Relaxed structures from a DFT study of these cases:
- an N vacancy with added 2 H near the interface of SiO2 on GaN(1-100)
- an N vacancy near the interface of SiO2 on GaN(1-100)

They can include metastable forms and reference structures, such as a clean host or a free molecule. Learned potentials proposed many of the starting structures, and made any amorphous part.

A periodic cell (Ga80H4N79O70Si35, charge +1), relaxed in r2SCAN:
268
Lattice="12.7344 0 0 0 10.3688 0 -0.7418 0.9081 25.2844" pbc="T T T"
N 10.887 4.711 0.421
Ga 10.904 2.737 0.586
N 4.568 4.855 0.633
Ga 10.932 7.945 0.646
Ga 1.391 8.059 0.609
N 10.851 9.898 0.64
N 1.461 10.049 0.604
Ga 1.402 2.811 0.688
N 7.705 4.627 0.695
N 1.393 4.764 0.676
Ga 7.735 8.032 0.694
Ga 4.59 2.899 0.806
Ga 4.547 8.074 0.801
N 4.618 10.029 0.829
Ga 7.729 2.716 0.948
N 7.695 10.001 0.903
Ga 12.517 0.254 1.491
Ga 9.331 5.378 1.543
Ga 12.477 5.439 1.471
N 12.509 2.204 1.578
Ga 2.965 5.498 1.6
N 9.34 7.327 1.629
N 12.546 7.392 1.594
Ga 9.347 0.225 1.717
Ga 2.983 0.3 1.693
N 9.405 2.17 1.728
N 2.979 2.251 1.692
Ga 6.165 5.443 1.653
N 2.918 7.44 1.682
N 6.156 7.386 1.691
Ga 6.145 0.283 1.835
N 6.109 2.223 1.841
Ga 12.51 2.846 3.414
N 2.969 4.834 3.448
N 9.347 4.797 3.427
N 12.505 4.809 3.359
Ga 12.531 8.029 3.425
N 12.528 9.994 3.379
Ga 9.374 2.844 3.519
Ga 2.966 2.878 3.507
N 6.15 4.825 3.505
Ga 2.941 8.048 3.506
Ga 6.157 8.02 3.525
Ga 9.352 7.992 3.464
N 2.967 10.006 3.508
N 9.353 9.95 3.528
Ga 6.149 2.876 3.61
N 6.149 9.97 3.614
Ga 1.35 5.455 4.347
Ga 10.964 0.249 4.376
Ga 1.353 0.277 4.368
Ga 7.77 0.253 4.447
N 1.355 2.233 4.391
N 10.963 2.206 4.421
Ga 7.769 5.446 4.395
Ga 10.946 5.444 4.35
Ga 4.544 5.468 4.41
N 1.354 7.407 4.427
N 4.538 7.414 4.439
N 7.764 7.391 4.429
N 10.958 7.394 4.4
Ga 4.543 0.274 4.457
N 4.537 2.229 4.47
N 7.777 2.213 4.456
Ga 1.364 2.872 6.222
Ga 10.944 2.865 6.239
N 1.362 4.827 6.213
N 10.943 4.821 6.217
Ga 10.96 8.042 6.235
N 1.373 10.008 6.222
N 10.953 9.996 6.231
Ga 4.555 2.877 6.279
Ga 7.769 2.865 6.272
N 4.552 4.831 6.263
N 7.764 4.819 6.251
Ga 4.548 8.049 6.273
Ga 7.76 8.04 6.258
Ga 1.372 8.052 6.255
N 4.554 10 6.282
N 7.759 9.992 6.279
Ga -0.203 0.277 7.149
Ga 9.359 0.275 7.144
Ga 2.959 0.281 7.151
Ga 6.158 0.275 7.165
N 2.951 2.236 7.163
N 6.166 2.232 7.177
N 9.36 2.231 7.197
N 12.522 2.231 7.173
Ga 2.943 5.468 7.162
Ga 6.163 5.462 7.161
Ga 9.364 5.455 7.165
Ga 12.519 5.466 7.165
N -0.195 7.42 7.229
N 2.95 7.421 7.225
N 6.151 7.413 7.182
N 9.372 7.407 7.169
Ga -0.219 2.895 8.987
Ga 2.968 2.894 8.975
Ga 6.173 2.881 8.998
Ga 9.345 2.891 9.025
N -0.219 4.847 9.024
N 2.934 4.849 9.019
N 6.165 4.835 9.013
N 9.367 4.839 9.026
Ga 9.372 8.05 8.984
Ga 6.15 8.059 9.009
N -0.198 10.014 9.004
N 2.977 10.007 8.988
N 6.159 10.008 9.001
N 9.347 10.005 8.984
Ga -0.171 8.063 9.069
Ga 2.965 8.061 9.068
Ga 10.923 10.692 9.844
N 1.376 2.243 9.877
N 4.57 2.232 9.878
Ga 4.553 5.483 9.899
Ga 7.767 5.451 9.941
N 7.772 7.406 9.875
Ga 4.566 10.642 9.91
Ga 1.413 10.662 9.878
Ga 7.748 10.667 9.891
N 7.752 2.252 9.966
N 10.938 2.26 9.953
Ga 10.945 5.441 10.011
Ga 1.345 5.487 9.989
N 4.556 7.435 9.998
N 10.973 7.41 9.99
N 1.398 7.443 10.14
Ga 1.391 2.916 11.664
Ga 4.569 2.903 11.67
N 4.543 4.859 11.716
Ga 7.777 8.077 11.655
Ga 10.87 8.156 11.734
N 1.463 10.012 11.719
N 4.552 10 11.736
N 7.741 10.024 11.708
N 10.884 10.061 11.681
Ga 7.72 2.884 11.818
Ga 10.942 2.866 11.807
N 7.775 4.822 11.8
N 1.294 4.871 11.822
N 10.921 4.798 11.864
Ga 4.601 8.065 11.852
Ga 1.533 8.122 12.006
Ga -0.194 10.562 12.405
N 2.976 2.277 12.537
N -0.14 2.091 12.603
N 6.266 7.385 12.629
N 6.102 2.194 12.724
N 9.333 2.203 12.697
Ga 2.955 5.431 12.706
Ga 6.146 5.427 12.672
N 9.348 7.444 12.65
Ga 6.143 10.602 12.677
Ga 3.013 10.688 12.729
Ga 9.3 10.654 12.663
Ga 9.335 5.442 12.814
Ga -0.273 5.25 13.051
N 3.087 7.407 13.131
O -0.231 8.267 13.05
H 9.349 2.519 13.671
Si 2.921 2.874 14.196
O 2.806 4.456 14.208
O 5.992 4.466 14.205
O 6.135 9.603 14.208
O 9.367 9.754 14.222
H 2.875 10.257 14.176
Si 0.082 2.499 14.298
Si 5.794 2.888 14.336
Si 6.395 8.027 14.274
Si 9.276 8.16 14.275
O -0.318 4.023 14.413
Si 12.11 7.207 14.378
O 9.335 5.063 14.597
O 1.593 2.172 14.805
O 4.316 2.395 14.836
Si 3.646 7.521 14.926
O 10.626 7.583 14.939
O 7.856 7.661 14.898
O 5.228 7.137 14.952
O 11.836 1.476 15.084
O 6.747 2.197 15.401
O 0.23 7.383 15.715
O 3.685 8.956 15.709
O 2.894 6.457 15.869
Si 9.355 4.573 16.133
O 10.225 3.202 16.174
Si 11.296 2.066 16.51
O 7.901 4.122 16.659
Si 7.237 2.675 16.869
O 8.138 1.404 17.219
O -0.186 2.719 17.282
O 9.866 5.607 17.271
Si 0.124 7.596 17.349
Si 3.917 9.187 17.322
O 10.683 0.85 17.357
Si 2.812 6.419 17.508
O 0.462 9.167 17.502
O 2.83 10.33 17.696
O 1.257 6.588 17.925
O 6.174 2.899 18.044
O 3.636 7.729 17.988
O 5.324 9.624 18.008
O 11.492 7.312 18.14
Si 9.315 1.016 18.21
O 3.447 5.105 18.192
Si 1.447 9.998 18.473
Si 10.179 6.475 18.604
Si 0.371 2.508 18.789
O 8.99 10 18.883
O 0.761 0.964 19.008
O 1.627 3.456 18.959
O 8.95 7.453 19.019
O 9.484 2.259 19.236
Si 3.066 4.006 19.342
Si 5.698 2.525 19.539
O 4.107 2.784 19.457
Si 5.647 9.81 19.62
O 1.807 9.014 19.676
Si 8.552 8.796 19.836
O 6.045 0.988 19.873
O 11.988 2.92 19.861
O 10.471 5.618 19.967
O 6.934 8.897 20.054
Si 10.584 2.375 20.428
O 4.306 9.522 20.508
O 6.403 3.405 20.713
O 3.018 4.661 20.812
Si 2.896 8.761 20.83
O 10.798 0.866 20.937
O 3.26 7.208 20.892
O 8.144 5.351 21.125
O 5.414 5.768 21.2
O 9.442 8.96 21.204
Si 9.743 5.074 21.325
O 10.025 3.478 21.462
Si 6.671 4.783 21.518
Si 3.817 5.858 21.52
O 12.062 8.984 21.773
Si 10.684 9.859 21.785
O 2.059 9.157 22.144
O 10.326 5.738 22.718
Si 0.578 9.3 22.793
O 6.702 4.687 23.144
O 3.448 5.798 23.108
O 0.302 10.887 23.118
O 10.501 10.397 23.295
O 2.624 0.906 23.845
O 8.205 11.062 23.821
O 8.261 6.619 23.946
O 5.424 11.095 23.888
Si 9.867 6.466 24.103
O 5.615 6.816 24.111
Si 6.89 5.858 24.238
O 0.547 8.442 24.16
Si 9.746 1.035 24.273
Si 1.089 1.304 24.26
O 10.105 2.599 24.358
O 0.783 2.868 24.37
Si 4.024 6.631 24.359
O 10.443 7.922 24.369
Si 6.858 1.192 24.544
Si 4.025 1.321 24.501
O 4.071 2.917 24.548
O 3.471 8.115 24.52
H 7.03 8.732 24.472
O 6.953 2.765 24.667
H 0.684 6.012 24.994

A periodic cell (Ga80H4N79O70Si35, charge +2, net moment 1 μB), relaxed in r2SCAN:
268
Lattice="12.7344 0 0 0 10.3688 0 -0.7418 0.9081 25.2844" pbc="T T T"
N 10.873 4.706 0.476
Ga 10.887 2.73 0.605
Ga 1.387 2.792 0.64
N 1.376 4.747 0.637
N 4.568 4.83 0.59
Ga 10.923 7.938 0.63
Ga 1.385 8.04 0.604
N 10.837 9.893 0.626
N 1.449 10.026 0.571
N 7.708 4.621 0.699
Ga 4.537 8.049 0.749
Ga 7.731 8.009 0.669
Ga 4.583 2.876 0.763
N 4.609 10.006 0.79
Ga 7.719 2.698 0.92
N 7.686 9.97 0.881
Ga 12.509 0.241 1.47
Ga 12.48 5.43 1.472
Ga 2.957 5.478 1.549
N 2.966 2.233 1.641
N 12.504 2.189 1.551
Ga 6.15 5.429 1.628
Ga 9.319 5.373 1.566
N 9.335 7.317 1.61
N 2.919 7.418 1.643
N 6.144 7.369 1.646
N 12.536 7.382 1.571
Ga 9.328 0.212 1.703
Ga 2.975 0.283 1.655
N 9.384 2.156 1.717
Ga 6.133 0.265 1.802
N 6.097 2.204 1.801
N 12.492 4.794 3.337
Ga 12.498 2.833 3.387
N 2.953 4.818 3.394
N 9.328 4.782 3.42
Ga 9.334 7.985 3.441
Ga 12.514 8.022 3.399
N 12.509 9.983 3.351
Ga 9.351 2.83 3.504
Ga 2.949 2.863 3.458
N 6.133 4.808 3.466
Ga 2.931 8.034 3.464
Ga 6.141 8.01 3.479
N 9.333 9.939 3.508
N 2.948 9.991 3.467
Ga 6.13 2.86 3.571
N 6.131 9.957 3.58
Ga 10.945 0.24 4.348
Ga 1.337 0.265 4.332
Ga 1.341 5.444 4.3
Ga 10.931 5.436 4.319
Ga 7.747 0.242 4.42
Ga 4.522 0.262 4.416
N 1.344 2.218 4.351
N 4.516 2.214 4.423
N 7.752 2.199 4.424
N 10.948 2.194 4.388
Ga 7.743 5.437 4.36
Ga 4.526 5.456 4.354
N 1.342 7.395 4.38
N 4.527 7.4 4.389
N 7.742 7.38 4.39
N 10.94 7.384 4.366
Ga 1.344 2.862 6.177
Ga 4.531 2.866 6.228
Ga 7.74 2.855 6.234
Ga 10.921 2.855 6.202
N 1.345 4.815 6.157
N 4.533 4.816 6.194
N 7.734 4.807 6.202
N 10.918 4.809 6.173
Ga 1.349 8.043 6.204
Ga 4.532 8.042 6.217
Ga 7.733 8.034 6.216
Ga 10.93 8.034 6.196
N 1.344 9.998 6.184
N 4.525 9.99 6.241
N 10.926 9.987 6.202
N 7.734 9.984 6.252
Ga 2.929 0.273 7.106
Ga 6.126 0.267 7.124
Ga 9.334 0.268 7.114
Ga 12.504 0.269 7.11
N 2.929 2.224 7.117
N 6.135 2.22 7.134
N 12.502 2.221 7.131
Ga 2.933 5.46 7.083
Ga 6.133 5.457 7.094
Ga 9.332 5.45 7.098
Ga 12.5 5.458 7.093
N 2.935 7.411 7.149
N 6.128 7.407 7.141
N 9.339 7.402 7.126
N 9.335 2.22 7.152
N 12.511 7.41 7.171
Ga -0.247 2.883 8.938
Ga 2.945 2.879 8.923
Ga 6.137 2.88 8.946
N -0.241 4.837 8.948
N 2.934 4.83 8.927
N 6.129 4.83 8.933
N 9.325 4.823 8.946
Ga 9.333 8.055 8.942
Ga 9.309 2.875 8.972
Ga -0.216 8.056 9.006
Ga 2.944 8.061 8.978
Ga 6.121 8.054 8.969
N -0.236 10.008 8.969
N 2.937 10.008 8.951
N 6.114 10.002 8.961
N 9.315 10.009 8.967
N 1.347 2.221 9.841
N 4.542 2.231 9.848
Ga 1.355 5.504 9.832
Ga 4.533 5.478 9.825
Ga 7.726 5.455 9.845
Ga 1.37 10.633 9.846
Ga 7.699 10.663 9.843
Ga 10.896 10.656 9.835
N 7.711 2.244 9.914
N 10.908 2.239 9.912
Ga 10.899 5.478 9.866
N 4.517 7.43 9.934
N 7.744 7.41 9.854
N 10.909 7.431 9.924
Ga 4.524 10.645 9.864
N 1.389 7.45 9.997
Ga 4.54 2.897 11.64
Ga 1.393 2.953 11.593
N 4.527 4.851 11.642
Ga 7.748 8.076 11.641
Ga 10.877 2.948 11.711
N 7.706 4.825 11.675
N 1.361 4.893 11.657
N 10.88 4.876 11.722
N 1.352 9.979 11.741
N 4.48 10.017 11.694
N 7.685 10.024 11.663
N 10.916 9.999 11.732
Ga 7.67 2.893 11.753
Ga 10.91 8.043 11.753
Ga 4.525 8.08 11.773
Ga 1.408 8.04 11.888
Ga -0.228 10.762 12.332
N 2.933 2.286 12.518
N 9.306 2.21 12.595
N -0.201 2.265 12.588
Ga -0.232 5.411 12.613
Ga 6.115 5.432 12.588
Ga 2.965 5.47 12.607
O -0.234 7.33 12.57
N 6.184 7.39 12.561
Ga 6.084 10.605 12.635
Ga 9.267 10.652 12.571
N 6.078 2.199 12.728
N 9.329 7.509 12.743
Ga 2.946 10.68 12.708
Ga 9.254 5.442 12.754
N 2.998 7.434 13.043
H 9.316 2.499 13.575
O 2.901 4.532 14.134
Si 0.027 2.866 14.23
Si 2.902 2.944 14.153
O -0.168 4.45 14.176
O 6.027 4.498 14.155
Si 6.204 8.012 14.201
O 5.955 9.592 14.156
O 9.153 9.88 14.199
H 2.786 10.335 14.179
Si 5.772 2.933 14.327
Si 9.048 8.295 14.314
O 1.492 2.401 14.766
O 4.286 2.441 14.82
Si 3.479 7.536 14.836
O 5.046 7.091 14.868
O 7.645 7.683 14.863
O 11.648 2.045 15.104
O 10.299 5.279 15.355
O 6.719 2.333 15.472
O 10.124 7.921 15.472
O 3.606 8.958 15.658
O 2.61 6.561 15.807
Si 10.778 6.64 16.09
O -0.449 6.933 16.42
O 8.25 4.067 16.638
Si 11.553 2.035 16.72
Si 9.752 4.497 16.68
Si 7.367 2.701 16.884
O 8.261 1.404 17.155
O 10.754 3.389 17.161
O 10.761 0.782 17.34
O 0.285 2.171 17.327
Si 3.926 9.125 17.259
Si 2.791 6.383 17.433
O 10.055 5.952 17.573
O 0.488 9.086 17.636
O 2.847 10.248 17.724
Si 0.122 7.53 17.837
O 3.716 7.631 17.879
O 3.429 4.997 17.957
O 5.332 9.568 17.954
O 6.47 3.094 18.143
Si 9.373 0.909 18.191
O 1.337 6.53 18.15
Si 1.545 9.879 18.599
O 9.002 9.851 18.784
Si 0.595 2.291 18.922
O 11.627 7.45 18.897
O 1.741 3.357 19.096
Si 10.3 6.594 19.172
O 9.494 2.068 19.32
Si 3.171 4.035 19.256
O 0.989 0.796 19.375
O 4.272 2.872 19.389
O 8.946 7.383 19.43
Si 5.841 2.563 19.543
Si 5.635 9.851 19.553
O 6.151 1 19.679
O 12.027 2.805 19.707
O 1.94 8.765 19.674
Si 8.506 8.864 19.96
O 6.894 8.941 20.083
O 10.577 5.443 20.224
Si 10.697 2.221 20.411
O 4.285 9.723 20.457
O 3.126 4.852 20.635
O 6.486 3.25 20.857
Si 3.014 8.777 20.88
O 11.03 11.096 20.86
O 3.678 7.348 21.031
O 5.584 5.66 21.164
O 8.273 5.1 21.278
O 9.382 9.113 21.302
O 10.204 3.253 21.546
Si 4.005 5.873 21.501
Si 6.756 4.644 21.625
Si 9.843 4.827 21.558
O 12.049 8.865 21.836
Si 10.746 9.842 21.839
O 2.072 9.124 22.125
Si 0.602 9.233 22.803
O 10.412 5.54 22.903
O 3.554 5.719 23.059
O 0.322 10.823 23.085
O 6.679 4.645 23.235
O 10.554 10.477 23.295
O 2.622 0.89 23.808
O 8.21 11.029 23.794
O 8.29 6.569 23.91
O 5.423 11.063 23.855
O 5.641 6.831 24.097
Si 1.083 1.271 24.229
Si 9.883 6.421 24.177
O 0.584 8.381 24.165
Si 9.729 1.053 24.277
O 0.753 2.832 24.323
Si 6.904 5.864 24.265
Si 4.048 6.6 24.324
O 10.05 2.623 24.361
O 10.443 7.9 24.35
H 7.072 8.715 24.447
Si 6.856 1.15 24.522
Si 4.025 1.299 24.467
O 4.076 2.894 24.504
O 3.465 8.075 24.466
O 6.963 2.719 24.654
H 0.653 6.011 24.961

A periodic cell (Ga80H4N79O70Si35, charge +1), relaxed in r2SCAN:
268
Lattice="12.7344 0 0 0 10.3688 0 -0.7418 0.9081 25.2844" pbc="T T T"
N 10.863 4.724 0.508
Ga 1.388 2.804 0.632
Ga 10.887 2.753 0.627
N 1.372 4.761 0.635
N 4.564 4.851 0.587
Ga 10.922 7.954 0.632
Ga 1.384 8.053 0.603
N 1.453 10.037 0.57
N 7.699 4.643 0.709
Ga 7.733 8.032 0.667
Ga 4.536 8.069 0.747
N 10.835 9.913 0.654
Ga 4.583 2.896 0.759
N 4.612 10.026 0.79
Ga 7.72 2.721 0.925
N 7.688 9.993 0.887
Ga 12.515 0.257 1.477
Ga 12.479 5.447 1.477
Ga 2.955 5.494 1.545
N 12.511 2.205 1.558
N 2.968 2.251 1.639
Ga 9.311 5.395 1.577
Ga 6.144 5.451 1.627
N 9.331 7.338 1.612
N 2.92 7.434 1.64
N 6.144 7.391 1.641
N 12.537 7.399 1.573
Ga 9.326 0.233 1.718
Ga 2.977 0.301 1.653
N 9.38 2.176 1.73
Ga 6.133 0.286 1.804
N 6.095 2.224 1.802
N 12.5 4.811 3.341
Ga 12.507 2.85 3.394
N 2.96 4.834 3.388
N 9.33 4.801 3.428
Ga 9.338 8.007 3.441
Ga 12.522 8.042 3.398
N 12.52 10.002 3.357
Ga 2.955 2.88 3.458
Ga 9.353 2.85 3.515
N 6.135 4.827 3.462
Ga 6.145 8.032 3.474
Ga 2.938 8.055 3.458
N 2.958 10.01 3.465
N 9.337 9.96 3.52
Ga 6.132 2.879 3.572
N 6.136 9.978 3.581
Ga 1.349 0.283 4.339
Ga 1.352 5.463 4.297
Ga 4.53 5.475 4.349
Ga 10.938 5.455 4.317
Ga 4.529 0.282 4.423
Ga 7.75 0.262 4.428
Ga 10.955 0.26 4.355
N 1.354 2.237 4.353
N 4.521 2.233 4.427
N 7.751 2.218 4.429
N 10.954 2.214 4.39
Ga 7.743 5.457 4.357
N 1.353 7.413 4.371
N 4.533 7.419 4.38
N 7.743 7.4 4.382
N 10.946 7.402 4.356
N 1.367 4.831 6.149
Ga 1.36 2.877 6.183
Ga 4.537 2.88 6.238
Ga 7.744 2.87 6.243
Ga 10.933 2.87 6.208
N 4.546 4.831 6.186
N 7.737 4.822 6.194
N 10.929 4.826 6.168
Ga 1.373 8.066 6.194
Ga 4.541 8.065 6.208
Ga 7.739 8.057 6.208
Ga 10.946 8.057 6.185
N 1.367 10.019 6.184
N 4.539 10.012 6.246
N 10.944 10.008 6.202
N 7.742 10.004 6.256
Ga -0.208 0.287 7.123
Ga 2.943 0.292 7.135
Ga 6.137 0.282 7.141
Ga 9.352 0.284 7.123
N 2.94 2.244 7.129
N 6.142 2.237 7.148
N 12.515 2.241 7.127
Ga 2.953 5.48 7.079
Ga 6.139 5.474 7.084
Ga 9.335 5.47 7.075
Ga 12.522 5.477 7.071
N -0.201 7.426 7.136
N 2.957 7.431 7.143
N 6.133 7.423 7.126
N 9.347 7.418 7.096
N 9.341 2.239 7.151
Ga -0.225 2.883 8.945
Ga 2.949 2.881 8.948
N -0.206 4.845 8.922
N 2.969 4.84 8.914
N 6.135 4.831 8.923
N 9.323 4.831 8.925
Ga 9.351 8.089 8.907
Ga 6.138 2.876 8.97
Ga 9.323 2.875 8.98
Ga -0.171 8.093 8.964
Ga 2.974 8.102 8.976
Ga 6.122 8.076 8.951
N -0.2 10.033 8.959
N 2.956 10.041 8.969
N 6.138 10.021 8.979
N 9.344 10.035 8.962
Ga 1.398 5.536 9.791
Ga 4.554 5.499 9.825
Ga 7.714 5.463 9.797
Ga 10.927 5.5 9.758
N 7.749 7.413 9.8
N 10.943 7.435 9.826
N 1.354 2.246 9.862
N 4.546 2.239 9.877
N 7.722 2.26 9.934
N 10.921 2.262 9.902
N 4.543 7.45 9.949
Ga 1.366 10.646 9.945
Ga 4.54 10.648 9.907
Ga 7.74 10.676 9.861
Ga 10.957 10.667 9.896
N 1.423 7.471 9.954
Ga 1.353 2.953 11.627
N 1.419 4.934 11.617
N 4.574 4.851 11.631
N 10.881 4.873 11.645
Ga 7.725 8.132 11.565
Ga 10.981 8.154 11.615
Ga 4.522 2.891 11.675
Ga 10.905 2.884 11.72
N 7.72 4.788 11.689
N 4.534 10.037 11.749
N 10.967 10.038 11.698
N 7.728 10.055 11.691
Ga 7.681 2.828 11.8
Ga 1.474 8.14 11.843
Ga 4.571 8.105 11.812
N 1.408 10.024 11.756
Ga 9.288 5.597 12.268
Ga -0.199 5.498 12.384
O -0.187 7.365 12.405
Ga 3.009 5.545 12.541
N 9.333 7.467 12.47
N 9.321 2.184 12.642
N 2.9 2.338 12.57
Ga 6.124 5.426 12.622
N 6.252 7.376 12.56
Ga 9.378 10.587 12.609
N -0.217 2.643 12.66
Ga 6.129 10.587 12.697
Ga 2.928 10.701 12.74
N 6.062 2.187 12.765
N 3.096 7.451 13.061
Ga -0.181 10.422 13.216
H 9.364 2.477 13.62
O 2.978 4.664 14.087
Si 9.324 8.049 14.135
Si 2.865 3.083 14.161
O 6.114 4.463 14.174
Si 6.41 7.95 14.221
O 6.207 9.536 14.207
O 9.404 9.636 14.178
H 2.918 10.425 14.238
Si -0.085 3.144 14.258
O -0.395 4.941 14.254
Si 5.745 2.916 14.368
O 10.724 7.354 14.618
O 1.39 2.817 14.83
O 7.906 7.501 14.763
O 4.22 2.546 14.858
O 5.208 7.069 14.89
Si 3.618 7.487 14.853
O 11.476 2.495 15.15
Si 11.37 5.999 15.205
O 10.067 5.071 15.393
O 6.593 2.189 15.514
O 3.728 8.911 15.657
O 2.73 6.525 15.833
O -0.481 6.455 16.424
O 8.124 3.917 16.567
Si 11.412 2.239 16.759
Si 9.536 4.565 16.85
Si 7.278 2.588 16.91
O 8.137 1.278 17.236
O 10.69 0.885 17.261
O 0.182 2.332 17.285
Si 3.897 9.088 17.274
O 10.599 3.489 17.368
Si 2.799 6.337 17.471
O 0.388 8.839 17.513
O 2.711 10.133 17.643
Si -0.001 7.278 17.748
O 9.536 5.787 17.862
O 3.703 7.602 17.928
O 3.414 4.944 18.026
O 5.265 9.604 17.986
O 1.321 6.43 18.132
Si 9.345 0.865 18.199
O 6.404 3.017 18.18
Si 1.38 9.726 18.466
O 11.515 7.255 18.792
O 9.074 9.784 18.807
Si 0.517 2.239 18.871
O 1.744 3.195 19.135
O 0.757 11.039 19.147
Si 10.156 6.475 19.188
Si 3.129 3.956 19.303
O 9.457 1.989 19.367
O 4.24 2.811 19.458
Si 5.809 2.526 19.599
O 1.824 8.732 19.638
Si 5.591 9.831 19.588
O 12.004 2.779 19.73
O 8.947 7.384 19.695
O 6.104 0.969 19.791
Si 8.499 8.884 20.03
O 6.873 8.945 20.085
O 10.586 5.436 20.332
Si 10.671 2.202 20.433
O 4.218 9.654 20.451
O 3.074 4.759 20.694
Si 2.921 8.724 20.818
O 6.454 3.244 20.897
O 11.061 11.103 20.92
O 3.555 7.275 20.95
O 5.537 5.652 21.165
O 8.248 5.073 21.346
O 9.285 9.258 21.401
Si 3.95 5.841 21.49
O 10.162 3.214 21.579
Si 6.719 4.647 21.647
Si 9.826 4.798 21.606
O 11.989 8.851 21.874
Si 10.714 9.867 21.887
O 2.021 9.073 22.097
Si 0.569 9.213 22.801
O 10.389 5.481 22.978
O 3.54 5.747 23.065
O 0.336 10.812 23.081
O 6.607 4.672 23.26
O 10.587 10.493 23.361
O 2.632 0.891 23.802
O 8.223 11.052 23.81
O 8.277 6.578 23.926
O 5.434 11.085 23.86
O 5.633 6.877 24.117
Si 1.089 1.268 24.22
Si 9.869 6.417 24.199
O 0.571 8.375 24.174
Si 9.737 1.077 24.306
O 0.761 2.831 24.321
Si 6.883 5.889 24.275
Si 4.04 6.629 24.321
O 10.054 2.646 24.389
O 10.431 7.897 24.363
H 7.084 8.747 24.445
Si 6.865 1.174 24.528
Si 4.029 1.314 24.464
O 4.073 2.909 24.503
O 3.451 8.101 24.465
O 6.975 2.743 24.659
H 0.646 6.031 24.961
